Hf8CoPd3 (P4/mmm)

This crystal was built from Ti8CoPd3 (P4/mmm; itself a constructed crystal) by replacing Ti by Hf.

We optimised the atoms and lattice with plane-wave PBEsol in VASP, keeping the symmetry. For comparison we relaxed it with the machine-learned potential MACE-MPA-0.

Computing times, on virtual CPUs of a shared Intel Xeon server
Method | k-points | One run
PBEsol (VASP) | 10×10×2 | not given
r2SCAN (VASP) | 10×10×2 | not given
v2-sregTM (VASP) | 10×10×2 | not given
MACE-MPA-0 | n/a | under 1 s on 1 CPU
PBEsol+DMFT (w2dynamics) | 12×12×2 | 10 min on 16 CPUs
One run is the wall time to compute the 12-atom cell from scratch, at fixed geometry with those k-points, plus any analysis of its bands, orbitals and charges, which differs between methods. DMFT's k-points and times are for primitive cells, which can have fewer atoms, and one run covers its bands and all the iterations of its loop.

The density of states is a broadened average over interpolated bands, and can be 20% or more from the value at the Fermi level itself. The spins were started parallel, and another order may lie lower.

The crystal is tetragonal, P4/mmm (No. 123), with a = 3.211 Å, c = 21.283 Å. Its sites are Hf 2g (0, 0, 0.1653), 2g (0, 0, 0.3260), 2h (1/2, 1/2, 0.0716), 2h (1/2, 1/2, 0.4196); Co 1a (0, 0, 0); Pd 1b (0, 0, 1/2), 2h (1/2, 1/2, 0.2459).

Property | Method and value
Formation energy (eV/atom) | PBEsol gives −0.456, MACE-MPA-0 gives −0.458
Spin moment per atom (μB) | PBEsol gives 0.03
Volume per atom (Å³) | PBEsol gives 18.29, MACE-MPA-0 gives 19.06
Bulk modulus (GPa) | MACE-MPA-0 gives 137
Density of states within 0.4 eV of E_F (states/eV per atom) | PBEsol gives 0.77

It has no band gap in PBEsol. Dynamical mean-field theory (PBEsol+DMFT in w2dynamics; U = 7.3 eV and J = 0.88 eV on Co d; U = 5.1 eV and J = 0.7 eV on Pd d) describes the paramagnet at 600 K. Such results depend on U and J. The paramagnet is a Fermi liquid. It has a mass enhancement of 1.2 and no large unscreened d moment.

At 0 K, MACE-MPA-0 finds no imaginary vibration in a supercell of 48 atoms.